Relaxed structures: Pnma LaFeO3(100) on Pnma LaCrO3(100)

1 cell of LaFeO3(100) on 1 of LaCrO3(100), with [001] along [001]; the film is strained by −0.4% and −1.0% in the plane and +0.6% along its normal. The learned potential PET-MAD placed the film on the substrate, for up to three pairs of terminations. DFT then relaxed up to 6 Å on each side of the interface, with the rest of the substrate held and the rest of the film rigid, and the same atoms of each slab alone.

The interface (14 Cr, 14 Fe, 28 La and 84 O atoms), relaxed in r2SCAN+rVV10:
140
Lattice="5.5128 0 0 0 7.74 0 0 0 51.2" pbc="T T F"
O 3.784 0.079 6.728
O 3.779 3.79 6.727
O 0.411 1.936 7.564
La 2.916 5.806 7.585
O 5.368 5.802 7.747
Cr 5.374 0.075 7.765
La 2.815 1.937 7.792
Cr 5.372 3.796 7.764
O 1.535 4.082 8.845
O 1.533 7.529 8.842
O 4.346 0.261 9.358
O 4.344 3.605 9.357
La 0.088 5.804 10.293
O 2.404 1.934 10.446
O 3.11 5.805 10.427
Cr 2.759 0.011 10.45
Cr 2.759 3.859 10.451
La 0 1.935 10.639
O 1.263 4.156 11.705
O 1.264 7.452 11.704
O 4.004 0.288 11.988
O 4.004 3.582 11.988
La 2.73 5.805 13.113
Cr 0 0 13.224
O 0.384 1.935 13.181
Cr 0 3.87 13.224
La 2.783 1.935 13.335
O 5.129 5.805 13.267
O 1.509 4.158 14.46
O 1.509 7.452 14.46
O 4.266 0.288 14.723
O 4.266 3.582 14.723
La 0.026 5.805 15.848
O 2.372 1.935 15.916
Cr 2.756 0 15.959
Cr 2.756 3.87 15.959
O 3.14 5.805 16.002
La 5.486 1.935 16.07
O 1.247 4.158 17.195
O 1.247 7.452 17.195
O 4.004 0.288 17.458
O 4.004 3.582 17.458
La 2.73 5.805 18.583
Cr 0 0 18.694
O 0.384 1.935 18.651
Cr 0 3.87 18.694
O 5.129 5.805 18.737
La 2.783 1.935 18.805
O 1.51 4.146 19.927
O 1.508 7.463 19.928
O 4.268 0.277 20.193
O 4.27 3.591 20.194
La 0.025 5.804 21.311
Cr 2.758 0 21.423
O 2.391 1.933 21.39
Cr 2.757 3.867 21.423
La 5.493 1.933 21.535
O 3.126 5.803 21.463
O 1.244 4.144 22.65
O 1.248 7.46 22.653
O 4.002 0.272 22.929
O 3.998 3.592 22.931
La 2.731 5.801 24.023
O 0.388 1.932 24.1
Cr 0.007 -0.001 24.159
Cr 0.007 3.864 24.159
O 5.136 5.801 24.196
La 2.787 1.931 24.265
O 1.512 4.16 25.367
O 1.51 7.442 25.369
O 4.307 0.286 25.669
O 4.309 3.575 25.67
O 2.365 1.93 26.838
La 0.038 5.801 26.759
Fe 2.759 0.001 26.909
Fe 2.759 3.86 26.908
La 5.49 1.93 27.044
O 3.159 5.8 26.967
O 1.224 4.162 28.135
O 1.227 7.438 28.137
O 3.977 0.304 28.467
O 3.975 3.556 28.468
La 2.73 5.799 29.524
O 0.407 1.93 29.624
Fe 0.01 3.864 29.689
O 5.119 5.8 29.741
Fe 0.011 7.736 29.689
La 2.794 1.929 29.847
O 1.568 4.162 30.894
O 1.569 7.437 30.894
O 4.332 0.249 31.282
O 4.328 3.611 31.281
La 0.026 5.8 32.305
O 2.38 1.93 32.393
Fe 2.759 3.865 32.474
Fe 2.758 7.735 32.474
La 5.49 1.93 32.643
O 3.137 5.8 32.555
O 1.188 4.12 33.667
O 1.185 7.479 33.667
O 3.942 0.25 34.07
O 3.945 3.609 34.068
La 2.734 5.8 35.093
O 0.381 1.93 35.181
Fe 0.002 3.865 35.263
O 5.136 5.799 35.342
Fe 0.002 7.735 35.261
La 2.783 1.93 35.43
O 1.573 4.12 36.455
O 1.574 7.48 36.455
O 4.332 0.249 36.857
O 4.328 3.611 36.856
La 0.026 5.8 37.88
O 2.38 1.93 37.968
Fe 2.759 3.865 38.05
Fe 2.758 7.735 38.049
O 3.137 5.8 38.131
La 5.49 1.93 38.218
O 1.188 4.12 39.242
O 1.185 7.479 39.243
O 3.965 0.284 39.604
O 3.967 3.575 39.604
La 2.733 5.8 40.618
Fe 5.487 3.881 40.825
O 5.138 5.8 40.833
Fe 5.487 7.72 40.824
O 0.32 1.93 40.858
La 2.826 1.93 41.008
O 1.57 4.128 41.903
O 1.568 7.468 41.903
O 4.272 0.207 42.448
O 4.269 3.653 42.451
O 2.578 1.927 43.528
Fe 2.59 3.946 43.507
La 0.028 5.802 43.479
Fe 2.587 7.657 43.507
La 0.131 1.931 43.703
O 3.141 5.801 43.715
O 1.005 3.947 44.543
O 1 7.651 44.544

The strained slab of Pnma LaFeO3(100) alone (14 Fe, 14 La and 42 O atoms), relaxed in r2SCAN+rVV10:
70
Lattice="5.5128 0 0 0 7.74 0 0 0 32" pbc="T T F"
O 4.536 0.08 6.705
O 4.537 3.785 6.705
O 2.37 1.933 7.472
La 5.399 5.802 7.535
Fe 2.909 0.079 7.684
Fe 2.909 3.786 7.683
O 2.911 5.802 7.698
La 5.504 1.933 7.774
O 1.194 4.084 8.79
O 1.194 7.521 8.789
O 3.896 0.281 9.316
O 3.896 3.584 9.316
La 2.669 5.802 10.219
Fe 0.004 0.005 10.415
O 0.364 1.932 10.402
Fe 0.004 3.86 10.415
O 5.122 5.803 10.401
La 2.754 1.933 10.642
O 1.534 4.173 11.63
O 1.536 7.432 11.629
O 4.311 0.252 12.021
O 4.308 3.613 12.02
La 0.006 5.802 13.044
O 2.359 1.932 13.132
Fe 2.738 3.867 13.213
Fe 2.737 7.738 13.213
O 3.116 5.803 13.294
La 5.469 1.933 13.382
O 1.167 4.123 14.406
O 1.165 7.482 14.406
O 3.921 0.253 14.809
O 3.924 3.612 14.806
La 2.713 5.802 15.832
O 0.36 1.932 15.919
Fe 5.494 3.867 16.002
Fe 5.495 7.737 16
O 5.115 5.802 16.081
La 2.762 1.933 16.169
O 1.553 4.122 17.194
O 1.554 7.482 17.194
O 4.311 0.252 17.596
O 4.308 3.613 17.595
La 0.006 5.802 18.619
O 2.359 1.932 18.707
Fe 2.738 3.867 18.789
Fe 2.737 7.738 18.788
O 3.116 5.803 18.869
La 5.469 1.933 18.957
O 1.167 4.123 19.981
O 1.165 7.482 19.982
O 3.944 0.286 20.343
O 3.946 3.577 20.343
La 2.712 5.803 21.357
O 0.299 1.933 21.596
Fe 5.467 3.884 21.564
O 5.117 5.802 21.572
Fe 5.466 7.722 21.563
La 2.805 1.932 21.747
O 1.549 4.131 22.641
O 1.547 7.47 22.642
O 4.251 0.21 23.187
O 4.249 3.656 23.19
Fe 2.569 3.949 24.246
La 0.007 5.805 24.218
Fe 2.567 7.659 24.246
O 2.557 1.93 24.267
La 0.111 1.934 24.442
O 3.121 5.804 24.453
O 0.984 3.95 25.282
O 0.98 7.654 25.283

The interface (14 Cr, 14 Fe, 28 La and 84 O atoms), relaxed in r2SCAN+rVV10:
140
Lattice="5.5128 0 0 0 7.74 0 0 0 51.2" pbc="T T F"
O 3.784 0.079 6.689
O 3.779 3.79 6.687
O 0.411 1.936 7.525
La 2.916 5.806 7.546
Cr 5.374 0.075 7.726
Cr 5.372 3.796 7.724
O 5.368 5.802 7.708
La 2.815 1.937 7.753
O 1.535 4.082 8.805
O 1.533 7.529 8.802
O 4.346 0.261 9.318
O 4.344 3.605 9.318
La 0.088 5.804 10.254
Cr 2.759 0.011 10.411
O 2.404 1.934 10.406
Cr 2.759 3.859 10.412
O 3.11 5.805 10.387
La 0 1.935 10.6
O 1.263 4.156 11.665
O 1.264 7.452 11.665
O 4.004 0.288 11.948
O 4.004 3.582 11.948
O 0.384 1.935 13.142
La 2.73 5.805 13.073
Cr 0 0 13.184
Cr 0 3.87 13.184
O 5.129 5.805 13.227
La 2.783 1.935 13.296
O 1.509 4.158 14.42
O 1.509 7.452 14.42
O 4.266 0.288 14.684
O 4.266 3.582 14.684
La 0.026 5.805 15.808
Cr 2.756 0 15.919
O 2.372 1.935 15.877
Cr 2.756 3.87 15.919
La 5.486 1.935 16.03
O 3.14 5.805 15.962
O 1.247 4.158 17.155
O 1.247 7.452 17.155
O 4.004 0.288 17.419
O 4.004 3.582 17.419
La 2.73 5.805 18.543
O 0.384 1.935 18.612
Cr 0 0 18.654
Cr 0 3.87 18.654
O 5.129 5.805 18.697
La 2.783 1.935 18.765
O 1.51 4.147 19.886
O 1.507 7.461 19.888
O 4.266 0.276 20.155
O 4.268 3.593 20.157
O 2.386 1.933 21.347
La 0.021 5.804 21.271
Cr 2.753 0 21.384
Cr 2.753 3.866 21.385
O 3.121 5.804 21.428
La 5.489 1.933 21.498
O 1.235 4.141 22.609
O 1.24 7.463 22.614
O 3.994 0.275 22.892
O 3.989 3.591 22.896
La 2.724 5.802 23.983
Cr 0 0 24.12
O 0.379 1.932 24.066
Cr 0 3.864 24.121
La 2.779 1.931 24.229
O 5.128 5.801 24.155
O 1.507 4.162 25.327
O 1.501 7.439 25.332
O 4.298 0.283 25.631
O 4.303 3.579 25.636
La 0.026 5.8 26.719
O 2.353 1.93 26.795
Fe 2.748 0 26.872
Fe 2.748 3.86 26.871
O 3.146 5.8 26.935
La 5.478 1.929 27.009
O 1.209 4.159 28.094
O 1.212 7.44 28.098
O 3.963 0.305 28.431
O 3.96 3.554 28.433
La 2.716 5.799 29.487
O 0.393 1.929 29.589
Fe 5.508 3.863 29.652
O 5.105 5.799 29.703
Fe 5.509 7.735 29.652
La 2.78 1.929 29.812
O 1.554 4.162 30.856
O 1.554 7.436 30.858
O 4.318 0.248 31.245
O 4.314 3.61 31.244
La 0.012 5.799 32.268
O 2.366 1.929 32.356
Fe 2.745 3.864 32.438
Fe 2.744 7.735 32.437
O 3.123 5.8 32.519
La 5.476 1.929 32.606
O 1.174 4.12 33.63
O 1.171 7.479 33.63
O 3.928 0.249 34.033
O 3.931 3.609 34.031
O 0.367 1.929 35.144
La 2.72 5.799 35.056
Fe 5.501 3.864 35.226
Fe 5.501 7.734 35.224
O 5.122 5.799 35.306
La 2.769 1.929 35.394
O 1.56 4.119 36.418
O 1.56 7.479 36.418
O 4.318 0.248 36.821
O 4.314 3.61 36.819
La 0.012 5.799 37.844
O 2.366 1.929 37.932
Fe 2.745 3.864 38.013
Fe 2.744 7.735 38.013
O 3.123 5.8 38.094
La 5.476 1.929 38.181
O 1.174 4.12 39.206
O 1.171 7.479 39.206
O 3.983 3.576 39.458
O 3.923 0.289 39.603
La 2.695 5.723 40.7
Fe 5.495 7.731 40.732
O 0.268 1.924 40.79
Fe 5.46 3.911 40.752
O 5.108 5.861 40.826
La 2.752 1.959 40.904
O 1.565 7.56 41.863
O 4.013 3.693 41.983
O 1.285 4.111 42.125
O 4.23 0.225 42.582
La 0.118 2.019 43.534
La 0.031 5.863 43.466
Fe 2.566 7.71 43.503
O 2.517 2.118 43.626
Fe 3.13 3.904 43.618
O 2.904 5.772 43.6
O 1.012 7.714 44.515
O 4.762 3.887 44.582

The strained slab of Pnma LaFeO3(100) alone (14 Fe, 14 La and 42 O atoms), relaxed in r2SCAN+rVV10:
70
Lattice="5.5128 0 0 0 7.74 0 0 0 32" pbc="T T F"
O 4.525 0.076 6.668
O 4.526 3.783 6.668
O 2.359 1.93 7.434
La 5.387 5.799 7.498
Fe 2.897 0.076 7.646
Fe 2.897 3.784 7.645
La 5.492 1.93 7.736
O 2.899 5.799 7.661
O 1.182 4.08 8.753
O 1.183 7.519 8.752
O 3.885 0.278 9.279
O 3.885 3.58 9.278
La 2.657 5.799 10.181
Fe 5.505 0.002 10.377
O 0.353 1.929 10.366
Fe 5.505 3.857 10.377
O 5.111 5.8 10.362
La 2.742 1.93 10.604
O 1.522 4.17 11.592
O 1.524 7.428 11.592
O 4.3 0.248 11.983
O 4.296 3.61 11.982
La 5.507 5.799 13.006
O 2.347 1.929 13.094
Fe 2.726 3.864 13.176
Fe 2.725 7.735 13.175
La 5.457 1.929 13.344
O 3.105 5.8 13.257
O 1.156 4.12 14.368
O 1.153 7.479 14.369
O 3.91 0.249 14.771
O 3.912 3.609 14.769
La 2.701 5.799 15.794
O 0.348 1.929 15.882
Fe 5.482 3.864 15.964
O 5.104 5.799 16.044
Fe 5.483 7.734 15.962
La 2.751 1.929 16.132
O 1.541 4.119 17.156
O 1.542 7.479 17.156
O 4.3 0.248 17.559
O 4.296 3.61 17.558
La 5.507 5.799 18.582
O 2.347 1.929 18.67
Fe 2.726 3.864 18.751
O 3.105 5.8 18.832
Fe 2.725 7.735 18.751
La 5.457 1.929 18.92
O 1.156 4.12 19.944
O 1.153 7.479 19.944
O 3.965 3.576 20.196
O 3.905 0.289 20.341
La 2.677 5.723 21.438
O 0.25 1.924 21.528
Fe 5.442 3.911 21.49
Fe 5.477 7.731 21.47
La 2.734 1.959 21.642
O 5.09 5.861 21.564
O 1.547 7.56 22.601
O 3.995 3.693 22.721
O 1.267 4.111 22.863
O 4.211 0.225 23.32
La 0.013 5.863 24.204
Fe 2.547 7.71 24.241
La 0.1 2.019 24.272
O 2.886 5.772 24.338
O 2.499 2.118 24.364
Fe 3.112 3.904 24.356
O 4.744 3.887 25.32
O 0.993 7.714 25.253

The interface (14 Cr, 14 Fe, 28 La and 84 O atoms), relaxed in r2SCAN+rVV10:
140
Lattice="5.5128 0 0 0 7.74 0 0 0 51.2" pbc="T T F"
O 1.984 0.02 6.669
O 3.777 3.854 6.713
O 5.299 5.967 7.621
Cr 0.359 0.042 7.655
O 0.194 1.935 7.657
La 2.791 2.012 7.748
Cr 5.338 3.875 7.733
La 2.885 5.902 7.701
O 1.504 4.112 8.695
O 4.057 0.247 9.04
O 1.262 7.555 9.278
O 4.347 3.708 9.359
O 2.385 1.991 10.4
La 0.024 5.82 10.371
Cr 2.74 0.041 10.467
La 5.477 1.873 10.509
Cr 2.768 3.875 10.477
O 3.068 5.811 10.457
O 1.236 4.157 11.66
O 1.303 7.46 11.81
O 4.004 0.288 11.971
O 4.004 3.582 11.971
La 2.73 5.805 13.096
Cr 0 0 13.207
O 0.384 1.935 13.164
Cr 0 3.87 13.207
O 5.129 5.805 13.25
La 2.783 1.935 13.318
O 1.509 4.158 14.443
O 1.509 7.452 14.443
O 4.266 0.288 14.706
O 4.266 3.582 14.706
La 0.026 5.805 15.831
Cr 2.756 0 15.942
O 2.372 1.935 15.899
Cr 2.756 3.87 15.942
O 3.14 5.805 15.985
La 5.486 1.935 16.053
O 1.247 4.158 17.178
O 1.247 7.452 17.178
O 4.004 0.288 17.441
O 4.004 3.582 17.441
O 0.384 1.935 18.634
La 2.73 5.805 18.566
Cr 0 0 18.677
Cr 0 3.87 18.677
O 5.129 5.805 18.72
La 2.783 1.935 18.788
O 1.511 4.147 19.907
O 1.508 7.461 19.909
O 4.268 0.279 20.175
O 4.27 3.59 20.177
La 0.026 5.805 21.29
Cr 2.757 0 21.406
O 2.386 1.934 21.369
Cr 2.756 3.868 21.406
O 3.129 5.804 21.446
La 5.491 1.934 21.516
O 1.246 4.149 22.629
O 1.251 7.456 22.633
O 3.997 0.278 22.909
O 3.992 3.588 22.913
La 2.731 5.803 24.011
Cr 0.006 0 24.13
O 0.384 1.933 24.094
Cr 0.006 3.865 24.131
O 5.138 5.802 24.179
La 2.788 1.932 24.254
O 1.514 4.155 25.359
O 1.509 7.447 25.364
O 4.297 0.281 25.656
O 4.302 3.582 25.66
La 0.039 5.801 26.73
O 2.368 1.931 26.829
Fe 2.757 0.002 26.912
Fe 2.758 3.86 26.911
La 5.488 1.93 27.013
O 3.154 5.801 26.953
O 1.222 4.163 28.12
O 1.226 7.437 28.124
O 3.977 0.303 28.453
O 3.973 3.558 28.457
La 2.73 5.8 29.517
O 0.406 1.93 29.608
Fe 0.01 3.863 29.673
O 5.118 5.8 29.731
Fe 0.01 7.737 29.673
La 2.792 1.929 29.838
O 1.568 4.16 30.879
O 1.566 7.439 30.88
O 4.327 0.249 31.267
O 4.331 3.61 31.268
La 0.025 5.8 32.291
O 2.379 1.93 32.379
Fe 2.757 3.864 32.46
O 3.136 5.799 32.541
Fe 2.758 7.735 32.461
La 5.489 1.929 32.629
O 1.184 4.12 33.654
O 1.187 7.479 33.653
O 3.944 0.25 34.054
O 3.941 3.609 34.056
La 2.733 5.8 35.079
O 0.38 1.93 35.167
Fe 0.001 3.865 35.247
Fe 0.001 7.735 35.249
O 5.135 5.8 35.329
La 2.782 1.929 35.416
O 1.574 4.12 36.441
O 1.573 7.479 36.441
O 4.327 0.249 36.842
O 4.331 3.61 36.844
La 0.025 5.8 37.867
O 2.379 1.93 37.955
Fe 2.757 3.864 38.036
Fe 2.758 7.735 38.036
O 3.136 5.799 38.117
La 5.489 1.929 38.205
O 1.184 4.12 39.229
O 1.187 7.479 39.229
O 3.997 0.283 39.481
O 3.937 3.57 39.626
La 2.709 5.875 40.723
O 0.281 1.935 40.813
Fe 5.508 3.867 40.755
O 5.121 5.737 40.849
Fe 5.473 7.688 40.775
La 2.766 1.9 40.927
O 1.579 4.038 41.886
O 4.026 0.166 42.006
O 1.298 7.488 42.148
O 4.243 3.634 42.605
Fe 2.579 3.889 43.526
La 0.044 5.736 43.489
O 2.53 1.74 43.649
La 0.131 1.84 43.557
O 2.917 5.827 43.623
Fe 3.143 7.695 43.641
O 1.025 3.884 44.538
O 4.775 7.712 44.605
